Relaxed surfaces of HgF4OH4 (P-3m1)

Miller indices refer to the conventional cell with roughly a = 4.0 Å, c = 17.2 Å. A slab's termination, or an adsorbate's site, needn't be the most stable one. Unless it was free, the lattice is the bulk crystal's, which may come from another functional.

A (11-21) slab (48 F, 48 H, 12 Hg and 12 O atoms), relaxed in r2SCAN+rVV10 with the first 44 atoms held:
120
Lattice="6.8223 0 0 3.4112 17.5265 0 0 0 25.6619" pbc="T T F"
H 4.548 6.322 10.661
F 4.548 7.238 10.764
F 2.274 9.182 10.984
H 2.274 10.098 11.087
H 1.791 3.943 11.233
F 9.096 11.925 11.294
H 3.583 12.383 11.346
O 4.548 12.73 11.385
H 5.203 3.909 11.528
F 6.822 14.478 11.583
Hg 4.548 15.295 11.675
F 9.096 16.055 11.761
F 1.137 0.143 11.944
Hg 5.685 0.903 12.03
F 3.411 1.721 12.122
H 5.031 12.289 12.177
O 5.685 3.469 12.32
H 6.651 3.815 12.359
F 1.137 4.273 12.411
H 8.442 12.256 12.472
H 7.959 6.101 12.617
F 7.959 7.017 12.721
F 5.685 8.961 12.941
H 5.685 9.877 13.044
H 5.203 3.721 13.19
F 5.685 11.704 13.251
H 6.994 12.162 13.303
O 7.959 12.508 13.342
H 1.791 3.688 13.485
F 3.411 14.256 13.54
Hg 7.959 15.074 13.632
F 5.685 15.834 13.718
F 7.959 17.449 13.901
Hg 2.274 0.682 13.987
F 6.822 1.5 14.079
H 8.442 12.068 14.134
O 2.274 3.248 14.277
H 3.24 3.594 14.316
F 4.548 4.052 14.368
H 5.031 12.035 14.429
H 4.548 5.88 14.574
F 4.548 6.795 14.678
F 2.274 8.74 14.898
H 2.274 9.655 15.001
F 6.613 12.715 5.92
H 5.052 13.348 6.167
H 7.485 12.82 6.312
O 4.292 13.941 6.348
H 3.485 13.413 6.558
F 8.828 12.844 7.031
F 1.792 1.732 7.889
H 1.569 2.714 7.934
F 7.114 15.3 7.854
F 5.136 3.024 8.033
Hg 5.853 1.195 8.139
H 8.486 12.882 8.095
Hg 4.873 15.044 8.117
F 1.273 3.996 8.222
F 9.907 16.821 8.173
H 6.913 4.799 8.379
O 6.197 5.477 8.668
H 5.507 4.999 9.213
H 6.643 6.146 9.246
F 5.531 12.651 9.208
H 7.007 12.82 9.207
O 8.001 12.983 9.209
H 1.841 3.962 9.481
H 6.054 11.121 9.821
F 3.389 14.549 9.81
Hg 8.058 15.48 9.789
F 5.537 16.336 9.783
F 4.414 0.378 10.006
H 8.419 12.49 9.961
Hg 2.278 1.13 10.211
F 7.896 6.757 10.166
F 6.961 1.91 10.296
O 2.332 3.739 10.371
H 3.277 4.153 10.39
H 5.017 12.678 10.432
F 4.59 4.638 10.461
F 6.5 10.654 10.503
H 7.954 7.308 10.937
H 5.69 8.669 14.725
H 1.805 3.299 15.23
F 7.144 5.323 15.159
F 2.233 11.339 15.201
H 3.545 11.825 15.272
O 4.49 12.238 15.291
F 6.684 14.068 15.366
F 5.749 9.221 15.496
Hg 4.544 14.847 15.451
H 5.225 3.488 15.701
F 9.231 15.6 15.656
H 7.591 4.856 15.841
Hg 5.586 0.497 15.873
F 3.433 1.429 15.852
F 4.697 17.168 15.879
H 4.982 12.015 16.181
H 7.002 9.832 16.416
H 8.138 10.979 16.449
O 5.643 2.995 16.453
H 6.638 3.158 16.455
F 1.291 3.326 16.454
O 7.448 10.5 16.994
H 6.732 11.179 17.283
F 5.549 11.981 17.44
Hg 1.95 0.934 17.545
Hg 7.792 14.782 17.523
F 7.149 16.683 17.489
H 5.159 3.096 17.567
F 8.509 12.954 17.629
H 5.254 13.263 17.728
F 6.531 0.678 17.808
F 5.03 14.246 17.773
F 4.817 3.134 18.631
H 3.337 2.565 19.104
O 2.531 2.036 19.314
H 6.159 3.157 19.35
H 1.77 2.63 19.495
F 7.032 3.263 19.742

A (11-21) slab (48 F, 48 H, 12 Hg and 12 O atoms), relaxed in r2SCAN+rVV10 with the first 44 atoms held:
120
Lattice="6.8223 0 0 3.4112 17.5265 0 0 0 25.6992" pbc="T T F"
Hg 4.548 15.295 10.715
F 9.096 16.055 10.801
F 1.137 0.143 10.984
Hg 5.685 0.903 11.07
F 3.411 1.721 11.162
H 5.031 12.289 11.217
O 5.685 3.469 11.36
H 6.651 3.815 11.399
F 1.137 4.273 11.451
H 8.442 12.256 11.512
H 7.959 6.101 11.658
F 7.959 7.017 11.761
F 5.685 8.961 11.981
H 5.685 9.877 12.085
H 5.203 3.721 12.23
F 5.685 11.704 12.291
H 6.994 12.162 12.343
O 7.959 12.508 12.382
H 1.791 3.688 12.525
F 3.411 14.256 12.58
Hg 7.959 15.074 12.672
F 5.685 15.834 12.758
F 7.959 17.449 12.941
Hg 2.274 0.682 13.027
F 6.822 1.5 13.119
H 8.442 12.068 13.174
O 2.274 3.248 13.317
H 3.24 3.594 13.356
F 4.548 4.052 13.408
H 5.031 12.035 13.469
H 4.548 5.88 13.615
F 4.548 6.795 13.718
F 2.274 8.74 13.938
H 2.274 9.655 14.042
H 1.791 3.5 14.187
F 2.274 11.483 14.248
H 3.583 11.941 14.3
O 4.548 12.287 14.339
H 5.203 3.467 14.482
F 6.822 14.035 14.537
Hg 4.548 14.853 14.629
F 9.096 15.613 14.715
F 4.548 17.227 14.898
Hg 5.685 0.461 14.984
O 5.995 4.256 7.134
F 0.934 1.005 7.314
H 6.804 4.78 7.252
Hg 5.877 1.84 7.589
F 3.873 2.358 7.667
H 5.408 4.547 7.849
F 1.367 5.798 7.912
F 4.83 13.364 8.01
H 4.02 13.898 8.083
H 1.943 6.896 8.306
H 1.843 4.87 8.558
F 2.858 14.648 8.575
F 2.461 7.71 8.658
H 1.869 9.005 8.782
O 8.191 9.904 8.811
F 5.759 16.11 8.89
H 7.237 9.698 9.032
Hg 7.765 15.418 8.959
F 4.558 0.26 9.092
Hg 2.348 1.218 9.121
O 2.287 4.061 9.193
F 5.749 9.262 9.182
H 3.254 4.296 9.325
H 5.643 8.352 9.49
H 8.572 10.535 9.482
F 7.055 2.158 9.631
F 4.673 4.777 9.56
H 4.885 12.71 9.566
H 5.223 6.088 9.689
F 5.77 6.891 9.828
H 1.831 4.082 10.078
F 9.087 11.875 10.275
H 3.41 12.266 10.36
O 4.455 12.681 10.451
H 5.233 3.967 10.572
F 6.697 14.314 10.763
F 8.177 9.742 11.595
H 7.884 8.885 11.836
H 2.35 6.871 13.863
F 2.057 6.014 14.104
F 3.537 1.443 14.936
H 5.001 11.789 15.127
O 5.778 3.075 15.248
H 6.824 3.491 15.34
F 1.146 3.881 15.424
H 8.403 11.674 15.621
F 4.464 8.865 15.872
H 5.01 9.668 16.011
H 5.349 3.046 16.133
F 5.56 10.979 16.139
F 3.178 13.598 16.068
H 1.662 5.221 16.217
H 4.591 7.404 16.209
H 6.98 11.46 16.374
F 4.485 6.494 16.517
O 7.946 11.695 16.506
Hg 7.885 14.538 16.578
F 5.675 15.496 16.608
Hg 2.469 0.338 16.74
H 2.996 6.058 16.667
F 7.886 17.173 16.81
O 2.042 5.852 16.889
H 1.543 6.751 16.918
F 7.772 8.046 17.042
F 0.553 1.108 17.125
H 8.391 10.886 17.142
H 8.291 8.86 17.393
H 6.214 1.858 17.617
F 5.404 2.392 17.689
F 2.044 9.958 17.787
H 4.825 11.209 17.85
F 6.361 13.398 18.032
Hg 4.357 13.916 18.111
H 3.43 10.976 18.447
F 9.299 14.751 18.385
O 4.239 11.5 18.566

A (01-14) slab (32 F, 32 H, 8 Hg and 8 O atoms), relaxed in r2SCAN+rVV10 with the first 28 atoms held:
80
Lattice="3.9389 0 0 0 22.1242 0 0 0 25.1561" pbc="T T F"
F 0 11.695 10.944
H 0 15.363 10.959
Hg 0 4.047 11.158
H 1.969 18.47 11.195
Hg 0 0.161 11.313
H 1.969 7.862 11.276
H 0 10.969 11.512
F 0 14.637 11.527
O 1.969 8.183 12.251
F 0 6.097 12.44
H 1.133 8.755 12.416
H 2.806 8.755 12.416
F 1.969 4.146 12.525
F 1.969 18.914 12.51
F 0 2.166 12.632
F 0 9.521 12.646
F 1.969 0.214 12.716
H 0.836 19.681 12.74
H 3.103 19.681 12.74
O 0 20.253 12.906
F 1.969 13.798 13.629
H 1.969 17.466 13.644
Hg 1.969 6.15 13.843
H 0 20.574 13.88
Hg 1.969 2.265 13.998
H 0 9.966 13.961
H 1.969 13.073 14.197
F 1.969 16.741 14.212
F 1.969 11.336 7.056
F 0 2.199 7.447
H 1.969 9.97 7.498
H 1.969 12.084 7.713
F 1.969 9.031 7.751
F 0 19.938 7.756
H 0 8.111 8.045
O 0 14.543 8.293
Hg 1.969 2.237 8.488
F 1.969 13.18 8.524
H 0.846 13.955 8.45
H 3.093 13.955 8.45
O 0 7.303 8.585
Hg 1.969 20.223 8.756
H 0 15.325 8.887
H 0.848 7.302 9.177
H 3.09 7.302 9.177
F 1.969 0.153 9.699
F 1.969 4.136 9.811
F 0 16.711 9.834
F 0 2.073 9.995
F 1.969 7.278 10.008
H 1.122 17.492 10.077
H 2.817 17.492 10.077
O 1.969 18.075 10.235
F 0 20.251 10.31
F 1.969 8.185 14.846
O 0 10.361 14.921
H 0.848 10.943 15.079
H 3.091 10.943 15.079
F 0 21.158 15.148
F 1.969 4.238 15.161
F 0 2.176 15.345
F 1.969 11.725 15.322
F 0 6.158 15.457
H 1.121 21.134 15.979
H 2.818 21.134 15.979
H 1.969 13.111 16.269
Hg 0 8.213 16.4
F 0 15.256 16.632
O 1.969 21.132 16.571
Hg 0 4.075 16.669
H 1.123 14.481 16.706
H 2.816 14.481 16.706
O 1.969 13.893 16.863
H 1.969 20.325 17.111
F 1.969 8.498 17.4
H 0 16.351 17.443
F 0 19.404 17.405
F 1.969 4.112 17.709
H 0 18.465 17.658
F 0 17.1 18.1

A (10-10) slab (24 F, 24 H, 6 Hg and 6 O atoms), relaxed in r2SCAN+rVV10 with the first 24 atoms held:
60
Lattice="3.9389 0 0 0 17.4155 0 0 0 24.3735" pbc="T T F"
H 0 12.908 10.31
F 1.969 2.4 10.481
F 1.969 15.015 10.481
H 0 4.508 10.653
Hg 0 1.577 11.618
O 0 4.159 11.618
F 0 9.686 11.618
H 0 10.608 11.618
F 0 12.447 11.618
F 0 16.603 11.618
H 0.836 4.508 12.101
H 3.103 4.508 12.101
H 1.133 12.908 12.273
H 2.806 12.908 12.273
F 1.969 0.812 12.755
F 1.969 4.969 12.755
H 1.969 6.808 12.755
F 1.969 7.729 12.755
O 1.969 13.256 12.755
Hg 1.969 15.838 12.755
H 1.969 12.908 13.721
F 0 2.4 13.892
F 0 15.015 13.892
H 1.969 4.508 14.064
F 0 2.078 7.361
Hg 1.969 1.537 8.277
F 1.969 16.485 8.286
O 1.969 6.342 8.745
F 1.969 11.749 8.764
H 1.123 5.814 9.015
H 2.816 5.814 9.015
H 1.969 10.217 9.011
H 0.848 12.518 8.973
H 3.091 12.518 8.973
H 1.969 7.224 9.159
F 0 5.014 9.347
F 1.969 9.29 9.255
O 0 13.049 9.289
Hg 0 15.838 9.4
F 0 0.726 9.481
F 0 7.433 10.424
H 0 8.334 10.701
H 1.969 9.082 13.673
F 1.969 9.982 13.949
F 1.969 16.69 14.892
Hg 1.969 1.577 14.974
F 1.969 12.402 15.027
O 1.969 4.367 15.084
F 0 8.126 15.118
H 0 10.191 15.214
H 1.121 4.897 15.4
H 2.818 4.897 15.4
H 0 7.199 15.362
H 0.847 11.602 15.359
H 3.092 11.602 15.359
F 0 5.666 15.61
O 0 11.074 15.628
F 0 0.93 16.088
Hg 0 15.879 16.097
F 1.969 15.338 17.012

A (11-23) slab (48 F, 48 H, 12 Hg and 12 O atoms), relaxed in r2SCAN+rVV10 with the first 44 atoms held:
120
Lattice="6.8223 0 0 3.4112 18.3905 0 0 0 24.8083" pbc="T T F"
F 1.137 2.807 10.27
F 5.685 15.09 10.278
F 2.274 10.522 10.808
F 7.959 16.629 10.8
H 5.203 2.102 10.914
H 1.137 4.549 10.861
H 3.583 10.958 10.956
Hg 5.685 17.353 11.046
O 4.548 11.288 11.068
H 1.791 2.006 11.196
F 1.137 5.422 11.157
F 3.411 18.133 11.31
F 6.822 12.954 11.633
H 5.031 10.689 11.748
F 5.685 7.274 11.786
O 2.274 1.408 11.875
Hg 4.548 13.733 11.897
H 3.24 1.738 11.987
H 8.442 10.594 12.029
F 4.548 2.174 12.135
H 5.685 8.147 12.082
F 9.096 14.458 12.143
H 4.548 3.916 12.726
F 5.685 9.889 12.673
F 4.548 15.996 12.665
H 1.791 1.469 12.779
H 6.994 10.325 12.821
O 7.959 10.655 12.933
Hg 9.096 16.721 12.911
F 4.548 4.789 13.022
H 5.203 1.374 13.061
F 6.822 17.5 13.175
F 3.411 12.321 13.498
H 8.442 10.057 13.613
O 5.685 0.775 13.74
F 2.274 6.642 13.651
Hg 7.959 13.1 13.762
H 6.651 1.105 13.852
H 2.274 7.514 13.947
H 5.031 9.961 13.894
F 1.137 1.542 14
F 5.685 13.825 14.008
F 2.274 9.256 14.538
F 7.959 15.363 14.53
F 8.964 12.211 6.674
H 3.725 12.486 6.773
O 4.67 12.713 6.944
F 5.709 0.701 7.333
H 5.113 1.529 7.534
F 1.814 3.455 7.549
H 5.01 12.002 7.518
H 8.566 12.162 7.566
F 4.422 2.494 8.005
F 6.881 14.535 8.047
H 2.213 4.683 8.123
Hg 2.13 1.574 8.318
Hg 4.694 14.565 8.26
O 2.438 5.641 8.449
F 9.711 15.752 8.625
H 1.614 6.161 8.669
F 7.04 6.881 8.685
F 4.655 18.081 8.816
F 5.617 11.026 8.901
H 7.062 11.753 8.908
O 7.993 12.072 8.942
H 6.938 7.716 9.14
H 5.099 2.409 9.196
H 3.079 5.671 9.199
H 6.214 9.832 9.299
Hg 9.156 17.856 9.296
H 8.455 11.499 9.59
F 3.595 0.42 9.662
F 6.683 9.1 9.778
F 3.406 13.382 9.91
O 5.681 2.099 10.008
F 2.781 8.135 9.999
Hg 8.033 14.298 9.983
H 6.627 2.492 10.083
H 5.01 11.241 10.139
F 4.356 5.528 10.258
H 2.48 8.991 10.264
H 4.664 6.223 10.817
H 5.57 5.84 13.991
H 0.931 3.073 14.544
F 5.878 6.536 14.55
H 5.224 0.822 14.669
H 3.607 9.571 14.725
F 7.453 3.928 14.81
O 4.552 9.964 14.8
Hg 5.612 16.156 14.826
F 3.416 17.072 14.898
F 3.551 2.964 15.031
F 6.638 11.643 15.146
H 1.779 0.565 15.219
H 4.019 2.232 15.51
Hg 4.488 12.598 15.513
H 7.154 6.392 15.61
H 5.135 9.655 15.612
H 3.296 4.347 15.668
H 3.171 0.311 15.9
F 4.617 1.037 15.907
O 5.652 18.382 15.866
F 8.99 12.373 15.993
F 3.193 5.182 16.123
H 1.798 5.902 16.139
F 3.934 14.701 16.183
O 7.795 6.422 16.359
Hg 8.104 10.489 16.49
Hg 8.951 15.889 16.549
H 8.02 7.381 16.686
F 5.812 9.57 16.803
F 6.763 15.919 16.761
H 5.078 18.291 17.242
H 5.223 0.061 17.29
F 1.597 8.608 17.259
H 5.121 10.534 17.274
F 4.525 11.362 17.475
O 8.975 17.741 17.864
H 9.92 17.968 18.036
F 4.681 18.242 18.134

A (01-12) slab (32 F, 32 H, 8 Hg and 8 O atoms), relaxed in r2SCAN+rVV10 with the first 40 atoms held:
80
Lattice="3.9389 0 0 0 18.7041 0 0 0 28.5956" pbc="T T F"
H 0.836 15.16 11.258
H 3.103 15.16 11.258
F 1.969 6.7 11.427
H 1.969 12.78 11.487
Hg 0 3.128 11.605
O 0 15.661 11.58
F 1.969 11.922 11.824
F 1.969 17.714 11.997
F 0 0.903 12.477
H 0 15.689 12.606
H 1.969 6.748 12.813
F 1.969 2.83 12.943
F 0 4.723 13.422
F 0 10.515 13.596
Hg 1.969 0.605 13.814
O 1.969 6.776 13.839
H 0 9.657 13.932
F 0 15.737 13.993
H 1.133 7.276 14.162
H 2.806 7.276 14.162
H 1.133 16.405 14.434
H 2.806 16.405 14.434
F 0 7.944 14.603
H 0 14.024 14.664
Hg 1.969 4.372 14.781
O 1.969 16.905 14.756
F 0 13.166 15
F 0 0.254 15.173
F 1.969 2.147 15.653
H 1.969 16.933 15.782
H 0 7.992 15.99
F 0 4.074 16.119
F 1.969 5.968 16.598
F 1.969 11.759 16.772
Hg 0 1.849 16.991
O 0 8.02 17.016
H 1.969 10.901 17.108
F 1.969 16.981 17.169
H 0.836 8.521 17.338
H 3.103 8.521 17.338
F 0 2.189 7.486
Hg 1.969 1.946 8.523
F 1.969 6.896 8.546
H 1.969 7.818 8.7
O 1.969 12.599 8.849
F 0 11.224 9.024
H 1.12 11.994 8.96
H 2.819 11.994 8.96
F 0 8.794 9.116
H 0 9.765 9.139
H 0 6.27 9.348
F 1.969 18.347 9.405
H 1.969 13.302 9.535
F 0 1.586 9.913
F 1.969 3.518 10.327
O 0 5.916 10.254
H 0.85 6.265 10.737
H 3.089 6.265 10.737
Hg 0 18.127 10.683
F 1.969 14.447 10.798
F 1.969 9.234 17.797
Hg 0 5.554 17.913
H 0.85 17.416 17.859
H 3.089 17.416 17.859
F 1.969 1.459 18.269
O 0 17.765 18.341
F 0 3.391 18.683
H 1.969 10.379 19.06
F 1.969 5.334 19.191
H 0 17.411 19.247
H 0 13.916 19.457
F 0 14.887 19.48
H 1.12 11.687 19.635
H 2.819 11.687 19.635
F 0 12.457 19.572
O 1.969 11.082 19.746
H 1.969 15.863 19.896
F 1.969 16.785 20.05
Hg 1.969 3.031 20.072
F 0 2.788 21.11

A (0001) slab (8 F, 8 H, 2 Hg and 2 O atoms), relaxed in r2SCAN+rVV10 with the first 6 atoms held:
20
Lattice="3.9389 0 0 -1.9694 3.4112 0 0 0 29.5989" pbc="T T F"
F 0 0 12.399
Hg 1.969 1.137 13.222
F 0 2.274 13.987
F 1.969 1.137 15.612
Hg 0 2.274 16.377
F 0 0 17.2
F 0 2.274 7.046
H 0 2.274 7.968
F 0 2.274 9.821
H 1.969 0.172 10.286
H 1.134 1.62 10.286
H 2.805 1.62 10.286
O 1.969 1.137 10.636
O 0 2.274 18.963
H -0.836 1.792 19.313
H 0.836 1.792 19.313
H 0 3.239 19.313
F 1.969 1.137 19.778
H 1.969 1.137 21.631
F 1.969 1.137 22.552

A (10-12) slab (32 F, 32 H, 8 Hg and 8 O atoms), relaxed in r2SCAN+rVV10 with the first 30 atoms held:
80
Lattice="3.9389 0 0 0 18.7041 0 0 0 26.8922" pbc="T T F"
F 1.969 17.206 11.145
H 1.969 9.593 11.642
H 0 3.021 11.694
F 1.969 6.116 11.685
Hg 1.969 12.673 11.812
Hg 0 16.025 11.904
F 0 3.879 12.031
H 1.969 6.974 12.022
H 0 0.402 12.074
F 0 11.492 12.571
F 1.969 8.686 12.693
F 1.969 14.898 12.684
O 0 18.429 12.846
H 0.836 18.578 13.422
H 3.103 18.578 13.422
H 0.836 8.877 13.47
H 3.103 8.877 13.47
O 0 9.025 14.046
F 1.969 0.064 14.2
F 1.969 12.556 14.209
F 0 15.962 14.322
H 0 8.348 14.818
H 1.969 1.777 14.871
F 0 4.871 14.862
Hg 0 11.429 14.988
Hg 1.969 14.781 15.08
F 1.969 2.635 15.207
H 0 5.729 15.198
H 1.969 17.862 15.25
F 1.969 10.248 15.747
H 1.031 12.711 6.494
O 0.679 13.609 6.565
H 1.438 14.227 6.7
F 3.626 11.319 7.494
F 2.316 15.207 7.635
H 0.032 0.806 7.892
F 0.017 1.782 7.906
F 0.053 18.106 8.138
H 3.765 10.749 8.266
Hg 3.803 13.688 8.689
Hg 2.034 17.06 8.825
H 1.996 1.826 8.857
F 1.884 12.735 9.439
F 3.93 10.038 9.516
O 1.99 1.158 9.571
F 0.113 15.918 9.611
H 1.157 1.308 10.145
F 1.989 3.737 10.116
H 2.821 1.31 10.153
H 1.118 10.164 10.274
H 2.83 10.155 10.272
H 2.04 4.383 10.79
O 1.97 10.259 10.866
F 0.015 1.369 11.032
F 3.9 13.739 11.069
F 0.039 13.715 15.823
F 3.924 7.381 15.86
O 1.969 17.195 16.026
H 1.898 4.367 16.102
H 1.109 17.299 16.62
H 2.821 17.291 16.619
H 1.118 7.441 16.739
H 2.782 7.442 16.747
F 1.95 5.014 16.776
O 1.949 7.593 17.321
F 3.826 11.537 17.281
F 0.009 17.417 17.376
F 2.054 14.72 17.453
H 1.943 6.924 18.036
Hg 1.905 10.395 18.067
Hg 0.136 13.766 18.203
H 0.174 16.706 18.626
F 3.886 9.349 18.754
F 3.922 6.968 18.986
H 3.907 7.945 19
F 1.623 12.247 19.257
F 0.312 16.136 19.399
H 2.5 13.227 20.192
O 3.26 13.846 20.327
H 2.908 14.744 20.398

A (01-14) slab (32 F, 32 H, 8 Hg and 8 O atoms), relaxed in r2SCAN+rVV10 with the first 28 atoms held:
80
Lattice="3.9389 0 0 0 22.1242 0 0 0 25.1561" pbc="T T F"
F 0 11.695 10.944
H 0 15.363 10.959
Hg 0 4.047 11.158
H 1.969 18.47 11.195
Hg 0 0.161 11.313
H 1.969 7.862 11.276
H 0 10.969 11.512
F 0 14.637 11.527
O 1.969 8.183 12.251
F 0 6.097 12.44
H 1.133 8.755 12.416
H 2.806 8.755 12.416
F 1.969 4.146 12.525
F 1.969 18.914 12.51
F 0 2.166 12.632
F 0 9.521 12.646
F 1.969 0.214 12.716
H 0.836 19.681 12.74
H 3.103 19.681 12.74
O 0 20.253 12.906
F 1.969 13.798 13.629
H 1.969 17.466 13.644
Hg 1.969 6.15 13.843
H 0 20.574 13.88
Hg 1.969 2.265 13.998
H 0 9.966 13.961
H 1.969 13.073 14.197
F 1.969 16.741 14.212
F 0 3.06 7.527
F 1.969 0.277 7.654
F 1.969 8.407 7.663
H 0 7.332 7.999
F 0 19.447 8.246
Hg 1.969 2.427 8.289
Hg 1.969 20.359 8.338
H 1.969 9.034 8.395
O 0 6.704 8.741
F 1.969 12.115 8.761
H 0.825 12.911 8.984
H 3.114 12.911 8.984
O 0 13.503 9.157
H 0.85 6.873 9.311
H 3.089 6.873 9.311
H 1.969 10.892 9.286
F 1.969 9.926 9.598
F 0 1.87 9.895
F 1.969 4.122 9.899
F 1.969 7.107 10.102
H 0 13.711 10.127
F 0 16.701 10.143
H 1.121 17.489 10.141
H 2.818 17.489 10.141
O 1.969 18.098 10.236
F 1.969 21.228 10.44
F 0 7.208 14.716
O 0 10.337 14.92
H 0.849 10.946 15.015
H 3.09 10.946 15.015
F 1.969 11.734 15.013
H 1.969 14.725 15.029
F 0 21.328 15.055
F 0 2.19 15.257
F 1.969 4.441 15.261
F 0 18.51 15.559
H 1.12 21.563 15.845
H 2.819 21.563 15.845
H 0 17.544 15.87
O 1.969 14.932 15.999
H 1.144 15.525 16.172
H 2.795 15.525 16.172
F 0 16.321 16.395
O 1.969 21.731 16.415
Hg 0 8.077 16.818
H 0 19.401 16.761
Hg 0 3.885 16.867
F 1.969 8.988 16.91
H 1.969 21.104 17.157
F 0 6.035 17.502
F 0 20.028 17.493
F 1.969 3.251 17.629

A (11-21) slab (72 F, 72 H, 18 Hg and 18 O atoms), relaxed in r2SCAN+rVV10 with the first 62 atoms held:
180
Lattice="6.8223 0 0 3.4112 17.5265 0 0 0 31.5701" pbc="T T F"
F 5.685 15.834 12.758
F 7.959 17.449 12.941
Hg 2.274 0.682 13.027
F 6.822 1.5 13.119
H 8.442 12.068 13.174
O 2.274 3.248 13.317
H 3.24 3.594 13.356
F 4.548 4.052 13.408
H 5.031 12.035 13.469
H 4.548 5.88 13.615
F 4.548 6.795 13.718
F 2.274 8.74 13.938
H 2.274 9.655 14.042
H 1.791 3.5 14.187
F 2.274 11.483 14.248
H 3.583 11.941 14.3
O 4.548 12.287 14.339
H 5.203 3.467 14.482
F 6.822 14.035 14.537
Hg 4.548 14.853 14.629
F 9.096 15.613 14.715
F 4.548 17.227 14.898
Hg 5.685 0.461 14.984
F 3.411 1.278 15.076
H 5.031 11.847 15.131
O 5.685 3.026 15.274
H 6.651 3.373 15.313
F 1.137 3.831 15.365
H 8.442 11.813 15.426
H 1.137 5.658 15.572
F 7.959 6.574 15.675
F 5.685 8.518 15.895
H 5.685 9.434 15.999
H 5.203 3.279 16.144
F 5.685 11.262 16.205
H 6.994 11.72 16.257
O 7.959 12.066 16.296
H 1.791 3.245 16.439
F 3.411 13.814 16.494
Hg 7.959 14.631 16.586
F 5.685 15.392 16.672
Hg 2.274 0.239 16.941
F 7.959 17.006 16.855
F 6.822 1.057 17.033
H 8.442 11.626 17.088
O 2.274 2.805 17.231
H 3.24 3.151 17.27
F 4.548 3.609 17.322
H 5.031 11.592 17.383
H 4.548 5.437 17.529
F 4.548 6.353 17.632
F 2.274 8.297 17.852
H 2.274 9.213 17.956
H 1.791 3.057 18.101
F 2.274 11.04 18.162
H 3.583 11.498 18.214
O 4.548 11.844 18.253
H 5.203 3.024 18.396
F 6.822 13.592 18.451
Hg 4.548 14.41 18.543
F 9.096 15.17 18.629
F 4.548 16.785 18.812
O 6.009 4.113 7.096
H 6.846 4.602 7.121
F 0.981 0.937 7.398
Hg 5.908 1.718 7.653
F 3.904 2.181 7.684
F 1.514 5.556 7.7
H 5.47 4.512 7.799
F 4.726 13.345 7.969
H 3.956 13.929 8.083
H 2.106 6.818 8.16
H 1.842 4.777 8.345
F 2.575 7.619 8.452
F 9.674 14.696 8.657
F 5.765 16.079 8.94
O 2.296 3.862 9.146
Hg 7.734 15.356 9.063
Hg 2.376 1.139 9.203
H 3.247 4.11 9.241
H 1.778 8.701 9.223
F 4.631 0.188 9.271
F 4.681 4.878 9.415
H 4.657 12.632 9.436
O 7.999 9.448 9.506
F 7.044 2.068 9.744
H 8.444 10.297 9.843
H 1.88 3.969 10.031
H 4.6 6.141 10.079
H 7.23 9.139 10.065
F 8.846 11.7 10.178
H 3.271 12.08 10.265
O 4.248 12.529 10.33
H 5.226 4.184 10.394
F 7.483 6.626 10.425
F 4.507 6.889 10.708
H 5.401 8.074 10.684
F 5.842 8.935 10.707
F 6.575 14.238 10.785
Hg 4.486 15.194 10.829
H 7.761 5.889 10.949
F 9.111 15.882 11.008
F 4.6 17.518 11.024
H 4.858 12.164 11.066
Hg 5.721 0.872 11.172
F 3.375 1.771 11.211
O 5.649 3.66 11.218
H 6.634 3.882 11.299
F 1.187 4.376 11.482
H 8.387 12.132 11.47
F 3.379 10.249 11.845
H 5.184 3.866 12.077
F 5.659 11.847 12.234
H 6.94 12.195 12.312
O 7.964 12.453 12.35
H 4.005 9.774 12.37
H 1.797 3.71 12.509
F 3.433 14.152 12.701
Hg 7.923 14.996 12.744
F 5.086 9.427 13.559
H 5.045 8.602 14.015
H 1.778 6.49 17.556
F 1.736 5.665 18.011
Hg 5.722 0.096 18.826
F 3.389 0.94 18.869
H 5.026 11.383 19.061
O 5.68 2.639 19.22
H 2.818 5.318 19.2
H 6.705 2.897 19.258
F 1.164 3.246 19.336
H 8.461 11.226 19.493
F 3.443 4.843 19.725
H 5.258 2.96 20.1
F 5.635 10.716 20.088
H 7.011 11.21 20.271
O 7.995 11.432 20.352
F 3.447 13.322 20.359
Hg 7.923 14.22 20.398
H 1.964 2.928 20.504
F 5.634 15.1 20.546
H 5.884 9.203 20.621
F 7.945 16.737 20.562
Hg 5.747 17.425 20.741
F 0.247 0.855 20.785
F 7.802 6.157 20.863
H 1.421 7.019 20.887
F 2.316 8.204 20.863
F 6.161 8.466 21.145
O 2.575 2.564 21.24
H 8.419 10.908 21.176
H 3.552 3.013 21.306
F 4.799 3.392 21.392
H 6.414 5.953 21.505
H 2.222 8.951 21.491
H 4.942 11.123 21.539
H 5.2 4.796 21.727
F 6.601 13.024 21.826
H 2.165 2.46 22.134
O 5.645 5.644 22.064
F 2.141 10.215 22.156
H 5.044 6.392 22.347
H 3.576 10.982 22.33
F 9.014 14.904 22.299
O 4.526 11.23 22.424
Hg 4.446 13.954 22.367
Hg 9.322 17.263 22.507
F 4.468 16.539 22.63
F 3.97 0.396 22.913
F 4.247 7.473 23.118
H 4.98 10.316 23.225
H 4.716 8.275 23.411
H 2.866 1.163 23.487
F 2.096 1.747 23.601
H 8.174 10.58 23.772
F 5.308 9.536 23.87
F 2.919 12.911 23.886
Hg 7.736 13.374 23.917
F 5.841 14.155 24.173
H 6.799 10.49 24.45
O 7.636 10.979 24.474
